Relaxed structures from a DFT study of interstitial H in amorphous In-Ga-Zn oxide (In:Ga:Zn = 2:1:1)

They can include metastable forms and reference structures, such as a clean host or a free molecule. Learned potentials proposed many of the starting structures, and made any amorphous part.

A periodic cell (Ga18HIn36O99Zn18, charge -1), relaxed in r2SCAN:
172
Lattice="13.0108 0 0 0 13.0108 0 0 0 13.0108" pbc="T T T"
In 12.199 0.563 0.198
Zn 8.076 5.22 0.248
Zn 5.195 6.251 0.214
O 5.867 10.304 0.174
O 7.623 3.339 0.306
O 8.926 7.002 0.269
Zn 3.49 3.42 0.413
O 11.683 6.901 0.426
In 1.358 10.731 0.746
Zn 10.506 11.073 0.688
O 12.785 4.135 0.798
O 5.403 1.335 0.911
Ga 7.184 1.68 0.99
O 6.393 7.521 1.047
O 4.362 4.891 1.236
Ga 0.193 5.902 1.156
O 3.253 9.764 1.248
Zn 2.397 7.832 1.275
Zn 11.033 3.432 1.49
O 9.656 4.831 1.501
O 0.603 8.825 1.484
Zn 0.865 2.657 1.656
In 3.617 0.436 1.796
O 12.355 11.196 1.819
O 2.783 2.368 1.877
O 12.72 1.06 2.119
In 10.258 6.837 2.09
Zn 6.01 10.677 2.06
O 1.72 6.25 2.208
O 9.734 11.787 2.38
O 8.191 1.685 2.54
O 1.958 11.922 2.473
O 10.428 8.905 2.567
Zn 12.292 9.433 2.769
In 8.555 3.743 2.876
O 12.13 6.051 2.912
O 4.809 12.037 2.896
Ga 0.164 12.481 2.857
Ga 4.878 4.863 2.993
In 6.915 7.732 3.009
O 7.618 9.88 3.038
Zn 9.434 0.443 3.145
O 6.486 3.978 3.125
O 5.234 9.319 3.346
Ga 9.414 10.241 3.338
In 3.316 10.363 3.349
O 10.623 3.118 3.457
O 0.878 3.389 3.496
O 8.562 6.504 3.468
O 5.275 6.572 3.704
In 0.881 7.022 3.92
O 2.66 8.325 3.901
Ga 2.474 2.773 4.127
O 3.022 0.961 4.191
In 12.212 4.336 4.241
O 3.832 4.063 4.278
O 12.917 8.767 4.531
O 12.999 12.307 4.639
Ga 4.143 7.661 4.702
Zn 6.516 3.157 4.832
Ga 6.372 9.885 4.759
In 4.79 12.95 4.955
O 8.511 3.921 5.066
O 9.917 10.594 5.111
O 9.704 0.578 5.151
Ga 8.807 5.849 5.183
O 6.44 1.295 5.321
O 3.296 11.298 5.309
Zn 1.835 12.737 5.253
O 7.558 8.622 5.4
O 6.425 11.564 5.415
O 10.584 5.863 5.544
O 0.328 5.709 5.581
In 10.088 2.629 5.73
O 4.998 8.981 5.816
In 11.35 12.02 5.831
O 12.021 3.169 6.033
In 7.879 12.899 6.044
O 2.208 2.987 6.081
Ga 0.437 9.108 6.232
O 4.079 6.545 6.268
O 5.8 3.817 6.504
In 3.739 4.428 6.464
O 7.581 6.172 6.474
Ga 11.871 6.34 6.721
In 8.887 9.519 6.728
O 2.166 8.909 6.826
O 1.271 0.098 7.028
O 4.277 0.483 6.98
In 6.038 7.494 7.012
O 12.509 10.53 7.001
In 3.854 10.21 7.145
In 0.616 3.977 7.168
O 12.797 7.772 7.392
O 8.792 11.518 7.457
In 5.579 1.968 7.556
O 11.322 0.123 7.651
O 9.233 2.919 7.717
In 7.471 4.571 7.786
O 10.13 8.3 7.82
O 7.229 0.652 7.934
In 2.604 1.418 7.873
O 2.272 5.247 7.97
In 2.801 7.27 8.002
O 12.017 5.16 8.198
O 7.374 8.629 8.241
O 3.898 3.084 8.38
O 4.619 8.412 8.432
In 0.746 11.671 8.356
H 5.127 5.199 8.638
O 5.396 10.968 8.613
Ga 10.048 12.265 8.637
O 1.045 2.588 8.727
O 5.856 5.836 8.671
In 11.821 9.001 8.83
O 2.704 10.884 8.832
Zn 12.465 1.38 8.919
Ga 8.282 1.878 9.003
O 6.733 3.011 9.008
O 8.863 5.509 9.047
Zn 8.789 7.403 8.961
Zn 7.018 12.109 9.069
In 10.32 4.055 9.336
Ga 6.112 9.365 9.448
O 10.771 10.836 9.535
O 0.331 10.125 9.744
O 9.077 0.317 9.774
O 3.241 0.416 9.837
In 2.672 3.948 9.911
Zn 12.738 5.948 9.908
O 2.128 7.811 9.937
Ga 4.169 11.789 9.895
O 0.24 12.933 9.958
O 11.397 2.42 10.119
Ga 2.122 9.656 10.288
O 7.576 10.667 10.276
Zn 5.553 6.5 10.523
O 11.971 7.637 10.497
O 8.715 2.867 10.597
O 0.927 4.733 10.723
O 3.78 5.621 10.719
O 5.71 12.635 10.743
O 9.027 8.095 10.808
O 6.052 8.325 10.991
In 9.569 10.105 11.031
O 3.832 10.291 11.033
O 11.113 5.007 11.054
Zn 12.33 11.421 11.092
In 6.683 3.385 11.319
In 1.817 0.604 11.412
Ga 2.574 6.785 11.457
O 3.18 2.749 11.643
In 9.618 1.284 11.662
In 12.492 3.486 11.707
In 10.361 6.768 11.744
In 4.82 1.309 11.767
O 6.578 5.472 11.882
O 1.554 9.504 12.044
In 7.051 11.705 12.123
O 11.364 9.921 12.239
O 10.724 12.509 12.174
In 12.843 8.406 12.42
O 0.624 1.923 12.464
O 0.595 12.155 12.472
In 7.502 8.439 12.556
O 3.363 0.012 12.738
O 7.918 0.484 12.739
O 1.194 6.714 12.651
O 3.804 7.649 12.69
Ga 4.248 9.504 12.66
O 8.576 10.312 12.861
O 10.899 2.265 12.986

A periodic cell (Ga18HIn36O99Zn18, charge -1), relaxed in HSE06:
172
Lattice="13.0108 0 0 0 13.0108 0 0 0 13.0108" pbc="T T T"
In 12.201 0.592 0.169
Zn 8.074 5.189 0.247
Zn 5.187 6.259 0.223
O 8.936 6.965 0.248
O 5.827 10.345 0.19
O 7.65 3.303 0.28
Zn 3.552 3.382 0.437
O 11.678 6.904 0.429
Zn 10.508 11.089 0.694
O 12.787 4.133 0.783
In 1.33 10.732 0.759
O 5.375 1.383 0.91
Ga 7.163 1.672 0.98
O 6.408 7.532 1.033
Ga 0.183 5.901 1.148
O 4.385 4.887 1.253
Zn 2.371 7.844 1.266
O 3.224 9.774 1.258
Zn 11.023 3.446 1.463
O 9.628 4.825 1.538
O 0.579 8.832 1.47
Zn 0.868 2.662 1.666
In 3.619 0.427 1.782
O 12.348 11.196 1.846
O 2.78 2.342 1.879
O 12.727 1.057 2.085
In 10.25 6.827 2.093
Zn 6.005 10.683 2.075
O 1.695 6.265 2.203
O 9.708 11.763 2.387
O 8.183 1.665 2.521
O 1.95 11.92 2.477
O 10.421 8.885 2.582
Zn 12.281 9.427 2.777
In 8.568 3.697 2.894
O 12.118 6.036 2.907
O 4.791 12.051 2.901
Ga 0.162 12.494 2.852
Ga 4.901 4.866 3.005
In 6.904 7.743 2.991
O 6.513 3.993 3.141
O 7.614 9.862 3.059
Zn 9.407 0.417 3.165
O 10.639 3.108 3.449
O 5.23 9.336 3.359
Ga 9.411 10.22 3.352
In 3.314 10.369 3.357
O 0.895 3.385 3.503
O 8.558 6.557 3.476
O 5.276 6.589 3.691
In 0.876 7.021 3.914
O 2.665 8.324 3.906
Ga 2.489 2.773 4.137
O 3.026 0.965 4.218
In 12.227 4.322 4.225
O 3.852 4.058 4.279
O 12.942 8.764 4.529
O 12.984 12.359 4.636
Ga 4.144 7.66 4.707
Zn 6.517 3.157 4.843
Ga 6.369 9.891 4.772
In 4.784 12.956 4.968
O 8.534 3.923 5.059
O 9.938 10.592 5.117
O 9.679 0.592 5.161
Ga 8.804 5.859 5.17
O 6.438 1.292 5.317
O 3.301 11.292 5.319
Zn 1.831 12.74 5.264
O 7.558 8.658 5.444
O 6.431 11.58 5.396
O 0.33 5.71 5.558
O 10.57 5.893 5.551
In 10.099 2.632 5.729
O 4.997 8.978 5.82
In 11.363 12.007 5.836
O 12.018 3.197 6.025
O 2.22 3.01 6.083
In 7.864 12.915 6.059
Ga 0.44 9.092 6.238
O 4.099 6.54 6.265
O 7.558 6.159 6.447
O 5.795 3.814 6.514
In 3.745 4.433 6.465
Ga 11.887 6.319 6.7
In 8.887 9.546 6.741
O 2.165 8.874 6.835
O 4.291 0.515 6.986
In 6.049 7.5 7.005
O 12.546 10.538 6.989
O 1.3 0.091 7.051
In 3.839 10.182 7.148
In 0.63 3.971 7.167
O 12.754 7.779 7.38
O 8.789 11.534 7.453
O 11.325 0.096 7.643
In 5.583 1.986 7.574
O 9.248 2.917 7.708
In 7.477 4.582 7.778
O 7.224 0.661 7.945
In 2.619 1.419 7.887
O 10.115 8.37 7.858
O 2.287 5.253 7.957
In 2.826 7.257 8.011
O 12.039 5.157 8.182
O 7.368 8.614 8.248
O 3.899 3.085 8.399
O 4.624 8.399 8.423
In 0.753 11.67 8.362
H 5.153 5.192 8.633
O 5.38 10.948 8.618
Ga 10.046 12.265 8.641
O 1.061 2.586 8.708
O 5.869 5.836 8.67
In 11.824 9.004 8.838
O 2.698 10.864 8.829
Zn 12.484 1.377 8.923
Ga 8.299 1.886 8.997
O 6.759 3.028 8.992
O 8.89 5.51 9.002
Zn 8.799 7.409 8.961
Zn 6.986 12.115 9.074
In 10.329 4.06 9.321
Ga 6.117 9.354 9.444
O 10.766 10.844 9.553
O 0.327 10.124 9.735
O 9.096 0.335 9.773
O 3.226 0.392 9.843
In 2.685 3.949 9.93
Zn 12.741 5.947 9.896
O 2.136 7.813 9.935
Ga 4.156 11.769 9.899
O 0.243 12.921 9.96
O 11.424 2.46 10.08
Ga 2.109 9.649 10.292
O 7.579 10.669 10.266
Zn 5.558 6.483 10.524
O 11.978 7.642 10.501
O 8.721 2.858 10.596
O 0.931 4.727 10.708
O 3.77 5.633 10.721
O 5.695 12.613 10.742
O 9.048 8.085 10.814
O 11.114 5.016 11.038
O 6.073 8.313 10.984
In 9.564 10.094 11.027
O 3.81 10.286 11.044
Zn 12.327 11.418 11.097
In 6.685 3.362 11.316
In 1.82 0.589 11.419
Ga 2.572 6.8 11.459
O 3.2 2.753 11.645
In 4.823 1.307 11.747
In 9.572 1.275 11.691
In 12.494 3.49 11.68
In 10.38 6.765 11.744
O 6.564 5.445 11.889
O 1.526 9.519 12.044
In 7.032 11.673 12.109
O 11.353 9.926 12.239
O 10.711 12.528 12.205
O 0.616 1.923 12.414
In 12.833 8.412 12.423
In 7.523 8.398 12.533
O 0.587 12.161 12.486
O 1.185 6.724 12.643
O 3.37 0.023 12.731
O 7.884 0.448 12.744
O 3.797 7.665 12.695
Ga 4.227 9.524 12.68
O 8.545 10.276 12.834
O 10.891 2.275 12.953
